Relaxed structures from a DFT study of gaseous TaF4(OSiMe3); name: tetrafluoro(trimethylsiloxo)tantalum

They can include metastable forms and fragments. An ion may have rearranged or come apart. Learned potentials proposed many of the starting structures.

The neutral form of TaF4(OSiMe3) (3 C, 4 F, 9 H, 1 O, 1 Si and 1 Ta atoms, singlet), relaxed in ωB97X-D3(BJ):
19
pbc="F F F"
Ta 0.76 -2.098 1.416
F 0.034 -2.116 3.142
F 2.312 -2.836 0.669
F -0.085 -3.758 1.115
F 1.858 -0.666 2.004
C -0.603 1.615 0.982
Si -0.326 0.457 -0.443
C -1.761 0.408 -1.619
C 1.293 0.773 -1.298
O -0.213 -1.101 0.224
H -0.696 2.653 0.625
H -1.525 1.361 1.528
H 0.241 1.571 1.687
H -2.693 0.147 -1.093
H -1.596 -0.335 -2.414
H -1.903 1.392 -2.095
H 1.298 1.773 -1.76
H 2.127 0.727 -0.58
H 1.476 0.032 -2.091

The cation of TaF4(OSiMe3) (3 C, 4 F, 9 H, 1 O, 1 Si and 1 Ta atoms, charge +1, doublet), relaxed in ωB97X-D3(BJ):
19
pbc="F F F"
Ta 0.566 -2.304 1.302
F 0.305 -1.931 3.077
F 2.235 -2.813 0.744
F -0.334 -3.886 1.154
F 1.409 -0.315 1.239
C -0.605 1.563 1.113
Si 0.221 0.308 0.058
C -1.723 0.542 -1.588
C 1.346 0.687 -1.342
O -0.413 -1.272 0.117
H -1.152 2.317 0.533
H -1.306 1.086 1.815
H 0.172 2.077 1.703
H -2.51 0.274 -0.878
H -1.381 -0.224 -2.29
H -1.624 1.592 -1.879
H 0.938 1.455 -2.012
H 2.299 1.06 -0.93
H 1.56 -0.216 -1.935

The anion of TaF4(OSiMe3) (3 C, 4 F, 9 H, 1 O, 1 Si and 1 Ta atoms, charge -1, doublet), relaxed in ωB97X-D3(BJ):
19
pbc="F F F"
Ta -0.325 -1.95 1.888
F -0.748 -2.131 3.774
F 0.342 -2.499 0.109
F -1.61 -3.368 1.639
F 1.333 -1.159 2.529
C -0.597 2.323 -0.174
Si -0.104 0.51 -0.307
C -0.803 -0.17 -1.909
C 1.765 0.411 -0.348
O -0.75 -0.266 0.977
H -0.216 2.907 -1.03
H -1.694 2.426 -0.148
H -0.193 2.765 0.751
H -1.902 -0.082 -1.924
H -0.542 -1.236 -1.993
H -0.402 0.368 -2.785
H 2.176 1.013 -1.176
H 2.19 0.773 0.602
H 2.079 -0.636 -0.474

The neutral form of TaF3(OSiMe3) (3 C, 3 F, 9 H, 1 O, 1 Si and 1 Ta atoms, doublet), relaxed in ωB97X-D3(BJ):
18
pbc="F F F"
Ta -2.073 0.428 -1.964
F -3.045 1.772 -1.071
F -3.563 -0.714 -2.169
F -1.33 0.028 -3.646
C -0.436 -1.349 1.183
Si 0.471 0.022 0.304
C 0.719 1.493 1.414
C 2.074 -0.577 -0.423
O -0.499 0.52 -0.967
H -0.628 -2.199 0.508
H -1.404 -0.999 1.577
H 0.155 -1.724 2.034
H -0.245 1.867 1.794
H 1.215 2.315 0.874
H 1.347 1.228 2.28
H 2.76 -0.916 0.37
H 2.575 0.225 -0.987
H 1.906 -1.422 -1.11

The cation of TaF3(OSiMe3) (3 C, 3 F, 9 H, 1 O, 1 Si and 1 Ta atoms, charge +1, singlet), relaxed in ωB97X-D3(BJ):
18
pbc="F F F"
Ta 1.382 -2.398 0.897
F 1.936 -3.339 -0.571
F 0.24 -3.4 1.915
F 2.817 -1.85 1.89
C -2.092 0.034 -0.241
Si -0.318 0.536 -0.205
C 0.439 0.855 -1.856
C 0.123 1.758 1.105
O 0.516 -0.956 0.341
H -2.274 -0.781 -0.958
H -2.704 0.895 -0.558
H -2.451 -0.277 0.752
H 0.259 0.027 -2.558
H -0.015 1.761 -2.291
H 1.523 1.034 -1.784
H 1.21 1.917 1.17
H -0.338 2.73 0.861
H -0.254 1.455 2.094

The anion of TaF3(OSiMe3) (3 C, 3 F, 9 H, 1 O, 1 Si and 1 Ta atoms, charge -1, singlet), relaxed in ωB97X-D3(BJ):
18
pbc="F F F"
Ta 1.476 -2.412 0.596
F 0.316 -2.589 -0.939
F 2.629 -2.255 2.118
F 2.019 -4.243 0.339
C -1.903 -0.158 0.136
Si -0.14 0.474 0.065
C 0.339 0.749 -1.726
C -0.055 2.121 0.969
O 0.877 -0.571 0.783
H -1.964 -1.128 -0.381
H -2.607 0.546 -0.34
H -2.218 -0.311 1.182
H 0.303 -0.212 -2.264
H -0.34 1.462 -2.224
H 1.367 1.139 -1.797
H 0.97 2.525 0.94
H -0.732 2.866 0.516
H -0.338 1.996 2.027
